Relaxed structures from a DFT study of Ta on Cu's site at the 1/2⟨110⟩ 60° dislocation in Cu (Fm-3m)

They can include metastable forms and reference structures, such as a clean host or a free molecule. Learned potentials proposed many of the starting structures, and made any amorphous part.

The defect in the dipole's cell (Cu629Ta), relaxed in PBEsol with the first 426 atoms held:
630
Lattice="38.3183 0 -0.6299 1.134 24.7042 0.6525 0 0 7.559" pbc="T T T"
Cu 18.339 0.992 -0.262
Cu 37.302 9.267 -0.253
Cu 22.832 0.849 -0.23
Cu 27.319 0.823 -0.156
Cu 19.851 2.97 -0.183
Cu 34.447 11.239 -0.177
Cu 31.819 0.883 -0.057
Cu 24.316 2.868 -0.147
Cu 28.772 2.868 -0.083
Cu 25.798 4.902 -0.086
Cu 21.376 4.965 -0.121
Cu 16.905 5.121 -0.135
Cu 22.924 6.986 -0.073
Cu 27.272 6.958 -0.053
Cu 31.613 7.018 -0.056
Cu 18.603 7.118 -0.092
Cu 35.933 7.139 -0.117
Cu 33.022 9.123 -0.106
Cu 30.176 11.139 -0.064
Cu 31.607 13.244 -0.091
Cu 33.232 2.956 -0.027
Cu 37.722 3.107 0.033
Cu 30.205 4.933 -0.049
Cu 34.618 5.036 -0.019
Cu 24.434 9.028 -0.037
Cu 28.729 9.04 -0.048
Cu 20.152 9.137 -0.045
Cu 25.911 11.092 -0.016
Cu 21.645 11.161 -0.004
Cu 23.115 13.19 0.03
Cu 27.36 13.18 -0.005
Cu 28.777 15.287 0.007
Cu 30.151 17.4 0.036
Cu 24.568 15.238 0.063
Cu 20.353 15.375 0.083
Cu 25.974 17.339 0.115
Cu 21.868 17.389 0.132
Cu 24.024 19.441 0.17
Cu 28.649 19.459 0.201
Cu 1.882 7.311 0.271
Cu 25.514 21.459 0.269
Cu 22.476 23.546 0.329
Cu 30.078 21.494 0.379
Cu 26.986 23.493 0.387
Cu 31.522 23.528 0.525
Cu 0.779 5.183 0.729
Cu 3.948 3.23 0.837
Cu 20.588 0.906 1.011
Cu 16.083 1.089 0.986
Cu 11.574 1.232 0.953
Cu 8.514 3.272 1.002
Cu 5.376 5.264 1.049
Cu 25.073 0.823 1.06
Cu 22.087 2.905 1.091
Cu 26.544 2.857 1.143
Cu 17.604 3.058 1.067
Cu 13.071 3.241 1.051
Cu 19.151 5.034 1.129
Cu 14.624 5.216 1.125
Cu 9.965 5.306 1.124
Cu 38.073 7.225 1.056
Cu 35.164 9.186 1.094
Cu 33.741 13.292 1.095
Cu 29.57 0.842 1.157
Cu 34.068 0.947 1.237
Cu 31.001 2.902 1.207
Cu 23.59 4.921 1.154
Cu 28.002 4.907 1.194
Cu 32.408 4.977 1.225
Cu 20.756 7.04 1.176
Cu 25.098 6.959 1.198
Cu 29.444 6.98 1.209
Cu 33.777 7.071 1.185
Cu 16.478 7.215 1.163
Cu 8.213 7.37 1.197
Cu 12.332 7.409 1.169
Cu 26.582 9.021 1.222
Cu 22.288 9.067 1.22
Cu 30.876 9.075 1.191
Cu 18.027 9.23 1.212
Cu 13.807 9.441 1.219
Cu 28.043 11.108 1.226
Cu 32.311 11.181 1.15
Cu 29.481 13.21 1.22
Cu 30.89 15.311 1.211
Cu 32.265 17.403 1.168
Cu 35.471 3.026 1.258
Cu 36.843 5.107 1.274
Cu 23.778 11.107 1.253
Cu 19.519 11.247 1.256
Cu 15.279 11.455 1.26
Cu 25.239 13.164 1.277
Cu 20.992 13.262 1.296
Cu 16.753 13.47 1.3
Cu 22.46 15.28 1.336
Cu 26.672 15.254 1.301
Cu 18.243 15.485 1.344
Cu 4.005 7.338 1.35
Cu 23.921 17.324 1.386
Cu 28.05 17.378 1.352
Cu 19.789 17.499 1.393
Cu 15.524 17.684 1.382
Cu 26.353 19.438 1.435
Cu 21.692 19.502 1.432
Cu 17.148 19.687 1.429
Cu 30.935 19.482 1.532
Cu 23.237 21.484 1.509
Cu 18.7 21.659 1.49
Cu 14.21 21.822 1.469
Cu 15.713 23.815 1.548
Cu 27.796 21.473 1.567
Cu 24.729 23.501 1.611
Cu 20.22 23.628 1.573
Cu 32.362 21.517 1.75
Cu 29.252 23.505 1.707
Cu 33.785 23.576 1.852
Cu 1.669 3.186 1.986
Cu 13.827 1.177 2.232
Cu 6.231 3.251 2.2
Cu 3.078 5.236 2.17
Cu 22.832 0.849 2.29
Cu 18.339 0.992 2.257
Cu 19.851 2.97 2.336
Cu 15.343 3.156 2.32
Cu 10.794 3.279 2.294
Cu 37.302 9.267 2.267
Cu 34.447 11.239 2.343
Cu 27.319 0.823 2.363
Cu 24.316 2.868 2.373
Cu 28.772 2.868 2.437
Cu 25.798 4.902 2.434
Cu 21.376 4.965 2.399
Cu 16.905 5.121 2.384
Cu 7.662 5.286 2.365
Cu 12.299 5.29 2.387
Cu 22.924 6.986 2.447
Cu 18.603 7.118 2.427
Cu 35.933 7.139 2.403
Cu 14.389 7.326 2.424
Cu 10.282 7.41 2.438
Cu 33.022 9.123 2.414
Cu 31.607 13.244 2.429
Cu 33.018 15.344 2.383
Cu 31.819 0.883 2.463
Cu 33.232 2.956 2.492
Cu 30.205 4.933 2.47
Cu 34.618 5.036 2.501
Cu 27.272 6.958 2.466
Cu 31.613 7.018 2.463
Cu 6.117 7.343 2.503
Cu 24.434 9.028 2.483
Cu 28.729 9.04 2.472
Cu 20.152 9.137 2.475
Cu 15.915 9.339 2.473
Cu 11.7 9.499 2.49
Cu 25.911 11.092 2.504
Cu 30.176 11.139 2.456
Cu 21.645 11.161 2.515
Cu 17.398 11.351 2.517
Cu 13.156 11.537 2.525
Cu 23.115 13.19 2.549
Cu 27.36 13.18 2.514
Cu 28.777 15.287 2.526
Cu 37.722 3.107 2.552
Cu 18.872 13.364 2.558
Cu 14.627 13.561 2.56
Cu 24.568 15.238 2.583
Cu 20.353 15.375 2.603
Cu 16.121 15.583 2.602
Cu 25.974 17.339 2.635
Cu 30.151 17.4 2.555
Cu 21.868 17.389 2.652
Cu 17.672 17.601 2.65
Cu 24.025 19.441 2.689
Cu 28.649 19.459 2.72
Cu 19.401 19.596 2.692
Cu 14.919 19.76 2.68
Cu 16.449 21.751 2.742
Cu 1.882 7.311 2.79
Cu 25.514 21.459 2.788
Cu 20.964 21.561 2.758
Cu 22.476 23.546 2.849
Cu 17.964 23.725 2.821
Cu 13.468 23.881 2.791
Cu 30.078 21.494 2.898
Cu 26.986 23.493 2.907
Cu 31.522 23.528 3.045
Cu 0.779 5.183 3.249
Cu 3.948 3.23 3.357
Cu 20.588 0.906 3.531
Cu 16.083 1.089 3.505
Cu 11.574 1.232 3.472
Cu 8.514 3.272 3.521
Cu 25.073 0.823 3.579
Cu 22.087 2.905 3.61
Cu 17.604 3.058 3.587
Cu 13.071 3.241 3.571
Cu 19.151 5.034 3.649
Cu 14.624 5.216 3.644
Cu 5.376 5.264 3.569
Cu 9.965 5.306 3.644
Cu 38.073 7.225 3.576
Cu 35.164 9.186 3.614
Cu 33.741 13.292 3.615
Cu 29.57 0.842 3.676
Cu 26.544 2.857 3.662
Cu 31.001 2.902 3.727
Cu 23.59 4.921 3.674
Cu 28.002 4.907 3.713
Cu 32.408 4.977 3.744
Cu 20.756 7.04 3.696
Cu 25.098 6.959 3.718
Cu 29.444 6.98 3.729
Cu 33.777 7.071 3.705
Cu 16.478 7.215 3.683
Cu 8.213 7.37 3.717
Cu 12.332 7.409 3.689
Cu 26.582 9.021 3.741
Cu 22.288 9.067 3.739
Cu 30.876 9.075 3.711
Cu 18.027 9.23 3.732
Cu 13.807 9.441 3.739
Cu 28.043 11.108 3.746
Cu 32.311 11.181 3.669
Cu 29.481 13.21 3.74
Cu 30.89 15.311 3.731
Cu 32.265 17.403 3.688
Cu 34.068 0.947 3.757
Cu 35.471 3.026 3.777
Cu 36.843 5.107 3.793
Cu 23.778 11.107 3.772
Cu 19.519 11.247 3.776
Cu 15.279 11.455 3.779
Cu 25.239 13.164 3.796
Cu 20.992 13.262 3.816
Cu 16.753 13.47 3.819
Cu 26.672 15.254 3.821
Cu 4.005 7.338 3.87
Cu 22.46 15.28 3.855
Cu 18.243 15.485 3.864
Cu 23.921 17.324 3.905
Cu 28.05 17.378 3.872
Cu 19.789 17.499 3.913
Cu 15.524 17.684 3.902
Cu 17.148 19.687 3.948
Cu 26.353 19.438 3.955
Cu 21.692 19.502 3.951
Cu 23.237 21.484 4.028
Cu 18.7 21.659 4.01
Cu 14.21 21.822 3.989
Cu 30.935 19.482 4.052
Cu 27.796 21.473 4.087
Cu 24.729 23.501 4.13
Cu 20.22 23.628 4.093
Cu 15.713 23.815 4.068
Cu 29.252 23.505 4.226
Cu 32.362 21.517 4.27
Cu 33.785 23.576 4.372
Cu 1.669 3.186 4.505
Cu 6.231 3.251 4.719
Cu 3.078 5.236 4.69
Cu 22.832 0.849 4.81
Cu 18.339 0.992 4.777
Cu 13.827 1.177 4.751
Cu 15.343 3.156 4.84
Cu 10.794 3.279 4.814
Cu 37.302 9.267 4.786
Cu 27.319 0.823 4.883
Cu 24.316 2.868 4.892
Cu 19.851 2.97 4.856
Cu 21.376 4.965 4.919
Cu 16.905 5.121 4.904
Cu 7.662 5.286 4.885
Cu 12.299 5.29 4.907
Cu 18.603 7.118 4.947
Cu 35.933 7.139 4.922
Cu 14.389 7.326 4.943
Cu 33.022 9.123 4.934
Cu 34.447 11.239 4.862
Cu 31.607 13.244 4.948
Cu 33.018 15.344 4.902
Cu 31.819 0.883 4.982
Cu 28.772 2.868 4.956
Cu 33.232 2.956 5.012
Cu 25.798 4.902 4.953
Cu 30.205 4.933 4.99
Cu 34.618 5.036 5.02
Cu 22.924 6.986 4.966
Cu 27.272 6.958 4.986
Cu 31.613 7.018 4.983
Cu 6.117 7.343 5.022
Cu 10.282 7.41 4.958
Cu 24.434 9.028 5.003
Cu 28.729 9.04 4.992
Cu 20.152 9.137 4.994
Cu 15.915 9.339 4.992
Cu 11.7 9.499 5.01
Cu 25.911 11.092 5.023
Cu 30.176 11.139 4.975
Cu 21.645 11.161 5.035
Cu 17.398 11.351 5.037
Cu 13.156 11.537 5.045
Cu 27.36 13.18 5.034
Cu 28.777 15.287 5.046
Cu 37.722 3.107 5.072
Cu 23.115 13.19 5.069
Cu 18.872 13.364 5.078
Cu 14.627 13.561 5.08
Cu 24.568 15.238 5.102
Cu 20.353 15.375 5.122
Cu 16.121 15.583 5.122
Cu 30.151 17.4 5.075
Cu 25.974 17.339 5.155
Cu 21.868 17.389 5.172
Cu 17.672 17.601 5.17
Cu 24.024 19.441 5.209
Cu 28.649 19.459 5.24
Cu 19.401 19.596 5.211
Cu 14.919 19.76 5.199
Cu 1.882 7.311 5.31
Cu 25.514 21.459 5.308
Cu 20.964 21.561 5.278
Cu 16.449 21.751 5.262
Cu 17.964 23.725 5.341
Cu 13.468 23.881 5.311
Cu 30.078 21.494 5.418
Cu 22.476 23.546 5.368
Cu 26.986 23.493 5.427
Cu 31.522 23.528 5.564
Cu 0.779 5.183 5.768
Cu 3.948 3.23 5.877
Cu 16.083 1.089 6.025
Cu 11.574 1.232 5.992
Cu 8.514 3.272 6.041
Cu 25.073 0.823 6.099
Cu 20.588 0.906 6.05
Cu 22.087 2.905 6.13
Cu 17.604 3.058 6.107
Cu 13.071 3.241 6.09
Cu 5.376 5.264 6.088
Cu 38.073 7.225 6.096
Cu 35.164 9.186 6.133
Cu 33.741 13.292 6.134
Cu 29.57 0.842 6.196
Cu 26.544 2.857 6.182
Cu 31.001 2.902 6.247
Cu 23.59 4.921 6.194
Cu 28.002 4.907 6.233
Cu 19.151 5.034 6.168
Cu 14.624 5.216 6.164
Cu 9.965 5.306 6.164
Cu 20.756 7.04 6.215
Cu 25.098 6.959 6.237
Cu 29.444 6.98 6.249
Cu 33.777 7.071 6.224
Cu 16.478 7.215 6.202
Cu 8.213 7.37 6.236
Cu 12.332 7.409 6.209
Cu 30.876 9.075 6.231
Cu 32.311 11.181 6.189
Cu 32.265 17.403 6.207
Cu 34.068 0.947 6.277
Cu 35.471 3.026 6.297
Cu 32.408 4.977 6.264
Cu 36.843 5.107 6.313
Cu 26.582 9.021 6.261
Cu 22.288 9.067 6.259
Cu 18.027 9.23 6.251
Cu 13.807 9.441 6.258
Cu 23.778 11.107 6.292
Cu 28.043 11.108 6.265
Cu 19.519 11.247 6.296
Cu 15.279 11.455 6.299
Cu 25.239 13.164 6.316
Cu 29.481 13.21 6.259
Cu 20.992 13.262 6.335
Cu 16.753 13.47 6.339
Cu 26.672 15.254 6.34
Cu 30.89 15.311 6.251
Cu 4.005 7.338 6.389
Cu 22.46 15.28 6.375
Cu 18.243 15.485 6.384
Cu 23.921 17.324 6.425
Cu 28.05 17.378 6.392
Cu 19.789 17.499 6.433
Cu 15.524 17.684 6.422
Cu 26.353 19.438 6.475
Cu 21.692 19.502 6.471
Cu 17.148 19.687 6.468
Cu 23.237 21.484 6.548
Cu 18.7 21.659 6.53
Cu 14.21 21.822 6.509
Cu 30.935 19.482 6.572
Cu 27.796 21.473 6.606
Cu 24.729 23.501 6.65
Cu 20.22 23.628 6.614
Cu 15.713 23.815 6.588
Cu 29.252 23.505 6.746
Cu 32.362 21.517 6.789
Cu 33.785 23.576 6.892
Cu 1.669 3.186 7.025
Cu 6.231 3.251 7.239
Cu 3.078 5.236 7.209
Cu 13.827 1.177 7.271
Cu 10.794 3.279 7.334
Cu 15.343 3.156 7.359
Cu 7.662 5.286 7.405
Cu 12.299 5.29 7.426
Cu 33.018 15.344 7.422
Cu 6.117 7.343 7.542
Cu 14.389 7.326 7.463
Cu 10.282 7.41 7.478
Cu 15.915 9.339 7.512
Cu 11.7 9.499 7.53
Cu 17.398 11.351 7.556
Cu 13.156 11.537 7.565
Cu 18.872 13.364 7.599
Cu 14.627 13.561 7.599
Cu 16.121 15.583 7.641
Cu 17.672 17.601 7.689
Cu 19.401 19.596 7.732
Cu 14.919 19.76 7.72
Cu 20.964 21.561 7.798
Cu 16.449 21.751 7.781
Cu 13.468 23.881 7.83
Cu 17.964 23.725 7.86
Cu 36.318 1.029 0.006
Cu 33.235 19.516 0.436
Cu 34.636 21.573 0.59
Cu 36.042 23.651 0.636
Cu 2.517 1.184 0.719
Cu 37.763 19.654 0.666
Cu 39.139 21.739 0.676
Cu 36.509 17.537 0.843
Cu 7.054 1.24 0.868
Cu 38.007 13.444 0.907
Cu 36.581 11.314 0.997
Cu 35.15 15.405 1.004
Cu 9.597 9.492 1.249
Cu 5.381 9.427 1.328
Cu 6.794 11.526 1.326
Cu 11.033 11.574 1.277
Cu 8.234 13.632 1.326
Cu 12.497 13.623 1.303
Cu 5.424 15.618 1.33
Cu 9.704 15.718 1.335
Cu 13.989 15.657 1.337
Cu 2.445 17.687 1.335
Cu 6.901 17.769 1.318
Cu 3.859 19.822 1.307
Cu 2.228 23.819 1.326
Cu 2.533 11.456 1.441
Cu 3.966 13.549 1.391
Cu 1.095 15.565 1.445
Cu 11.198 17.779 1.36
Cu 8.309 19.845 1.365
Cu 12.71 19.813 1.406
Cu 5.295 21.865 1.355
Cu 9.759 21.886 1.421
Cu 6.732 23.91 1.413
Cu 1.12 9.35 1.524
Cu 11.228 23.915 1.505
Cu 0.257 1.111 1.929
Cu 35.52 19.577 1.856
Cu 36.895 21.655 1.904
Cu 38.294 23.739 1.926
Cu 38.643 17.618 2.029
Cu 4.785 1.221 2.053
Cu 9.324 1.255 2.181
Cu 38.711 11.387 2.163
Cu 37.28 15.49 2.157
Cu 34.386 17.446 2.241
Cu 35.875 13.361 2.263
Cu 36.318 1.028 2.526
Cu 7.492 9.457 2.539
Cu 4.667 11.49 2.633
Cu 8.914 11.561 2.555
Cu 6.104 13.584 2.61
Cu 10.363 13.648 2.57
Cu 7.552 15.705 2.601
Cu 11.85 15.704 2.594
Ta 4.675 17.732 2.606
Cu 13.363 17.743 2.632
Cu 9.037 17.787 2.611
Cu 1.666 19.725 2.579
Cu 10.508 19.841 2.648
Cu 6.126 19.867 2.612
Cu 3.057 21.819 2.589
Cu 7.548 21.906 2.65
Cu 4.481 23.882 2.624
Cu 3.255 9.402 2.669
Cu 1.815 13.494 2.717
Cu 3.228 15.582 2.651
Cu 11.984 21.868 2.711
Cu 8.995 23.934 2.726
Cu 33.235 19.514 2.956
Cu 34.635 21.572 3.109
Cu 2.517 1.184 3.239
Cu 37.763 19.654 3.182
Cu 39.139 21.74 3.193
Cu 36.041 23.651 3.155
Cu 7.055 1.24 3.387
Cu 38.008 13.445 3.429
Cu 36.51 17.537 3.361
Cu 36.582 11.314 3.518
Cu 35.15 15.406 3.524
Cu 5.381 9.427 3.849
Cu 9.597 9.491 3.769
Cu 6.794 11.525 3.845
Cu 11.033 11.574 3.796
Cu 8.234 13.632 3.843
Cu 12.497 13.624 3.822
Cu 2.229 23.819 3.846
Cu 3.964 13.549 3.917
Cu 5.418 15.619 3.902
Cu 9.703 15.718 3.852
Cu 13.99 15.657 3.858
Cu 2.452 17.684 3.908
Cu 6.901 17.767 3.895
Cu 11.198 17.779 3.88
Cu 3.859 19.824 3.879
Cu 8.309 19.845 3.891
Cu 12.71 19.813 3.926
Cu 5.296 21.867 3.878
Cu 9.758 21.887 3.943
Cu 6.735 23.909 3.935
Cu 1.12 9.349 4.045
Cu 2.533 11.455 3.964
Cu 1.097 15.565 3.969
Cu 11.228 23.916 4.026
Cu 0.255 1.118 4.445
Cu 35.521 19.575 4.376
Cu 36.892 21.656 4.423
Cu 38.294 23.739 4.445
Cu 4.785 1.221 4.572
Cu 38.63 17.621 4.56
Cu 9.318 1.248 4.702
Cu 38.717 11.397 4.682
Cu 37.283 15.492 4.677
Cu 35.876 13.361 4.782
Cu 34.38 17.446 4.756
Cu 36.318 1.03 5.046
Cu 7.494 9.451 5.056
Cu 8.914 11.561 5.074
Cu 6.11 13.571 5.14
Cu 10.366 13.646 5.088
Cu 7.566 15.693 5.124
Cu 11.85 15.704 5.113
Cu 13.369 17.744 5.148
Cu 9.051 17.784 5.143
Cu 1.652 19.733 5.103
Cu 6.084 19.813 5.129
Cu 3.047 21.83 5.12
Cu 4.48 23.877 5.143
Cu 3.255 9.403 5.189
Cu 4.667 11.494 5.154
Cu 1.829 13.519 5.238
Cu 3.255 15.631 5.171
Cu 4.672 17.73 5.16
Cu 10.503 19.839 5.169
Cu 7.521 21.873 5.17
Cu 11.982 21.868 5.23
Cu 8.981 23.919 5.246
Cu 33.236 19.515 5.476
Cu 34.634 21.573 5.629
Cu 37.758 19.656 5.703
Cu 39.135 21.742 5.714
Cu 36.04 23.653 5.675
Cu 2.518 1.181 5.758
Cu 7.054 1.239 5.907
Cu 38.01 13.445 5.948
Cu 36.489 17.538 5.88
Cu 36.582 11.312 6.037
Cu 35.152 15.406 6.043
Cu 9.597 9.49 6.289
Cu 11.034 11.572 6.315
Cu 12.498 13.623 6.342
Cu 5.381 9.428 6.369
Cu 6.801 11.507 6.365
Cu 3.967 13.567 6.433
Cu 8.239 13.629 6.363
Cu 5.415 15.654 6.396
Cu 9.708 15.715 6.372
Cu 13.991 15.658 6.377
Cu 2.482 17.69 6.401
Cu 6.862 17.759 6.387
Cu 11.219 17.778 6.399
Cu 3.865 19.79 6.373
Cu 8.292 19.834 6.408
Cu 12.708 19.813 6.446
Cu 5.29 21.85 6.397
Cu 2.219 23.836 6.364
Cu 2.533 11.46 6.482
Cu 1.107 15.574 6.486
Cu 9.752 21.883 6.462
Cu 6.731 23.905 6.453
Cu 11.226 23.914 6.545
Cu 1.119 9.351 6.563
Cu 35.521 19.578 6.896
Cu 36.893 21.657 6.943
Cu 0.255 1.117 6.972
Cu 38.294 23.739 6.966
Cu 4.784 1.22 7.091
Cu 38.624 17.621 7.055
Cu 9.318 1.248 7.22
Cu 38.716 11.396 7.201
Cu 37.282 15.492 7.196
Cu 35.875 13.362 7.301
Cu 34.383 17.446 7.284
Cu 7.494 9.45 7.582
Cu 8.914 11.562 7.595
Cu 6.113 13.572 7.637
Cu 10.367 13.646 7.61
Cu 7.568 15.693 7.635
Cu 11.849 15.704 7.633
Cu 4.669 17.728 7.614
Cu 9.051 17.783 7.637
Cu 1.651 19.732 7.613
Cu 6.082 19.812 7.65
Cu 3.047 21.83 7.615
Cu 3.255 9.403 7.708
Cu 4.667 11.495 7.671
Cu 3.256 15.632 7.691
Cu 13.369 17.744 7.674
Cu 10.504 19.839 7.686
Cu 7.521 21.874 7.688
Cu 11.983 21.867 7.75
Cu 4.479 23.877 7.663
Cu 1.829 13.52 7.755
Cu 8.981 23.919 7.765

The defect in the perfect supercell (Cu242Ta), relaxed in PBEsol with the first 36 atoms held:
243
Lattice="19.6389 0 1.2598 10.9105 18.5157 1.2598 0 0 7.559" pbc="T T T"
Cu 6.546 6.172 1.26
Cu 8.001 8.229 1.26
Cu 7.274 4.115 2.52
Cu 8.728 6.172 2.52
Cu 5.819 8.229 2.52
Cu 10.183 8.229 2.52
Cu 16.002 10.287 2.52
Cu 20.366 10.287 2.52
Cu 17.457 12.344 2.52
Cu 18.912 14.401 2.52
Cu 6.546 6.172 3.78
Cu 8.001 8.229 3.78
Cu 18.184 10.287 3.78
Cu 19.639 12.344 3.78
Cu 7.274 4.115 5.039
Cu 8.728 6.172 5.039
Cu 5.819 8.229 5.039
Cu 10.183 8.229 5.039
Cu 16.002 10.287 5.039
Cu 20.366 10.287 5.039
Cu 17.457 12.344 5.039
Cu 18.912 14.401 5.039
Cu 6.546 6.172 6.299
Cu 8.001 8.229 6.299
Cu 18.184 10.287 6.299
Cu 19.639 12.344 6.299
Cu 7.274 4.115 7.559
Cu 8.728 6.172 7.559
Cu 5.819 8.229 7.559
Cu 10.183 8.229 7.559
Cu 16.002 10.287 7.559
Cu 20.366 10.287 7.559
Cu 17.457 12.344 7.559
Cu 18.912 14.401 7.559
Cu 18.184 10.287 8.819
Cu 19.639 12.344 8.819
Cu 0.054 -0.001 0.029
Cu 2.218 -0.001 1.272
Cu 6.553 0.001 1.255
Cu 10.901 0.001 1.26
Cu 15.22 -0.001 1.286
Cu 3.648 2.059 1.259
Cu 8.003 2.058 1.261
Cu 12.359 2.059 1.258
Cu 16.713 2.111 1.287
Cu 5.095 4.115 1.26
Cu 9.455 4.114 1.259
Cu 13.815 4.119 1.258
Cu 10.909 6.172 1.259
Cu 15.271 6.181 1.259
Cu 12.365 8.228 1.259
Cu 9.457 10.28 1.26
Cu 13.82 10.289 1.259
Cu 10.914 12.335 1.261
Cu 12.369 14.397 1.26
Cu 4.394 0 2.52
Cu 8.72 0 2.516
Cu 13.057 0.002 2.531
Cu 1.461 2.054 2.519
Cu 5.822 2.058 2.52
Cu 10.181 2.058 2.519
Cu 14.53 2.068 2.522
Cu 18.912 2.056 2.52
Cu 2.911 4.114 2.519
Cu 11.633 4.116 2.518
Cu 15.989 4.148 2.531
Cu 20.366 4.113 2.52
Cu 4.365 6.171 2.52
Cu 13.088 6.175 2.519
Cu 17.455 6.183 2.52
Cu 21.822 6.172 2.52
Cu 14.544 8.238 2.517
Cu 18.912 8.232 2.52
Cu 23.276 8.229 2.52
Cu 7.274 10.283 2.52
Cu 11.641 10.279 2.517
Cu 24.73 10.285 2.521
Cu 8.73 12.334 2.521
Cu 13.097 12.341 2.52
Cu 21.819 12.345 2.52
Cu 26.183 12.337 2.522
Cu 10.198 14.368 2.535
Cu 14.551 14.4 2.521
Cu 23.27 14.4 2.522
Cu 27.638 14.38 2.524
Cu 11.656 16.448 2.526
Cu 16.006 16.458 2.522
Cu 20.36 16.458 2.521
Cu 24.714 16.453 2.522
Cu 17.461 0 2.554
Cu 29.109 16.403 2.551
Cu 2.219 -0.002 3.769
Cu 6.556 0 3.783
Cu 10.881 0 3.779
Cu 15.254 0.007 3.777
Cu 3.645 2.058 3.78
Cu 8.002 2.058 3.778
Cu 12.356 2.06 3.779
Cu 16.715 2.074 3.779
Cu 5.095 4.114 3.779
Cu 9.453 4.116 3.779
Cu 13.811 4.122 3.778
Cu 18.18 4.119 3.78
Cu 10.908 6.172 3.779
Cu 15.264 6.198 3.779
Cu 19.64 6.174 3.78
Cu 12.365 8.229 3.779
Cu 16.728 8.235 3.78
Cu 21.095 8.231 3.78
Cu 9.457 10.281 3.78
Cu 13.82 10.286 3.78
Cu 22.549 10.288 3.78
Cu 10.921 12.318 3.78
Cu 15.277 12.344 3.78
Cu 24.003 12.346 3.78
Cu 12.374 14.394 3.782
Cu 16.732 14.4 3.78
Cu 21.09 14.402 3.781
Cu 25.459 14.404 3.782
Cu 13.829 16.455 3.781
Cu 18.184 16.458 3.781
Cu 22.541 16.457 3.78
Cu 26.913 16.461 3.783
Cu 10.932 18.508 3.783
Cu 0.054 0.001 5.014
Cu 4.374 -0.001 5.04
Cu 8.722 -0.001 5.045
Cu 13.057 0.001 5.028
Cu 17.453 0 5.007
Cu 1.471 2.063 5.037
Cu 5.825 2.058 5.039
Cu 10.179 2.058 5.037
Cu 14.529 2.068 5.034
Cu 18.912 2.055 5.037
Cu 2.916 4.116 5.038
Cu 11.634 4.116 5.039
Cu 15.988 4.147 5.025
Cu 20.365 4.111 5.038
Cu 4.365 6.171 5.039
Cu 13.089 6.174 5.039
Cu 17.455 6.182 5.038
Cu 21.821 6.17 5.039
Cu 14.544 8.237 5.042
Cu 18.912 8.232 5.039
Cu 23.275 8.227 5.039
Cu 7.273 10.284 5.04
Cu 11.641 10.278 5.043
Cu 24.729 10.285 5.039
Cu 8.731 12.333 5.039
Cu 13.097 12.341 5.04
Cu 21.821 12.345 5.04
Cu 26.184 12.342 5.04
Cu 10.197 14.368 5.029
Cu 14.552 14.4 5.041
Cu 23.274 14.402 5.04
Cu 27.645 14.397 5.04
Cu 11.656 16.447 5.038
Cu 29.109 16.441 5.041
Cu 16.005 16.458 5.04
Cu 20.363 16.458 5.04
Cu 24.724 16.462 5.041
Cu 2.202 0.002 6.301
Cu 6.546 0 6.301
Cu 10.903 0 6.298
Cu 15.221 0.001 6.272
Cu 3.65 2.059 6.299
Cu 8.003 2.058 6.299
Cu 12.358 2.058 6.299
Cu 16.715 2.112 6.269
Cu 5.095 4.115 6.3
Cu 9.456 4.114 6.298
Cu 13.816 4.119 6.3
Cu 18.186 4.136 6.295
Cu 10.909 6.171 6.299
Cu 15.271 6.18 6.299
Cu 19.641 6.178 6.297
Cu 12.365 8.227 6.3
Cu 16.729 8.236 6.3
Cu 21.094 8.231 6.298
Cu 9.456 10.28 6.299
Cu 13.82 10.288 6.301
Cu 22.548 10.287 6.299
Cu 10.914 12.335 6.3
Cu 15.276 12.344 6.3
Cu 24.002 12.344 6.299
Cu 12.37 14.397 6.302
Cu 16.73 14.402 6.3
Cu 21.091 14.401 6.3
Cu 25.458 14.403 6.299
Cu 13.826 16.457 6.302
Cu 18.183 16.458 6.298
Cu 22.538 16.457 6.301
Cu 26.913 16.459 6.3
Cu 29.112 16.405 7.532
Cu 4.372 0 7.561
Cu 8.729 0 7.557
Cu 13.073 -0.002 7.558
Ta 17.457 0 7.56
Cu 1.473 2.064 7.562
Cu 5.828 2.058 7.559
Cu 10.18 2.058 7.559
Cu 14.544 2.06 7.557
Cu 18.945 2.111 7.561
Cu 2.914 4.117 7.56
Cu 11.636 4.115 7.558
Cu 15.996 4.135 7.559
Cu 20.387 4.143 7.558
Cu 4.366 6.172 7.559
Cu 13.089 6.174 7.559
Cu 17.457 6.186 7.559
Cu 21.831 6.186 7.559
Cu 14.546 8.232 7.559
Cu 18.912 8.234 7.559
Cu 23.281 8.236 7.559
Cu 7.273 10.282 7.559
Cu 11.639 10.283 7.559
Cu 24.732 10.288 7.559
Cu 8.728 12.33 7.559
Cu 13.096 12.342 7.56
Cu 21.819 12.344 7.559
Cu 26.186 12.339 7.558
Cu 10.189 14.38 7.56
Cu 14.549 14.401 7.561
Cu 23.271 14.399 7.558
Cu 27.639 14.381 7.557
Cu 11.641 16.456 7.561
Cu 16.006 16.458 7.56
Cu 20.358 16.458 7.56
Cu 24.713 16.452 7.557
Cu 18.186 4.135 8.821
Cu 19.639 6.176 8.82
Cu 16.729 8.236 8.819
Cu 21.092 8.228 8.819
Cu 22.543 10.28 8.819
Cu 15.277 12.345 8.82
Cu 23.992 12.33 8.819
Cu 16.73 14.402 8.82
Cu 21.091 14.401 8.819
Cu 25.437 14.373 8.82
Cu 26.879 16.405 8.818
Cu 13.827 16.458 8.82
Cu 18.182 16.458 8.82
Cu 22.536 16.456 8.819
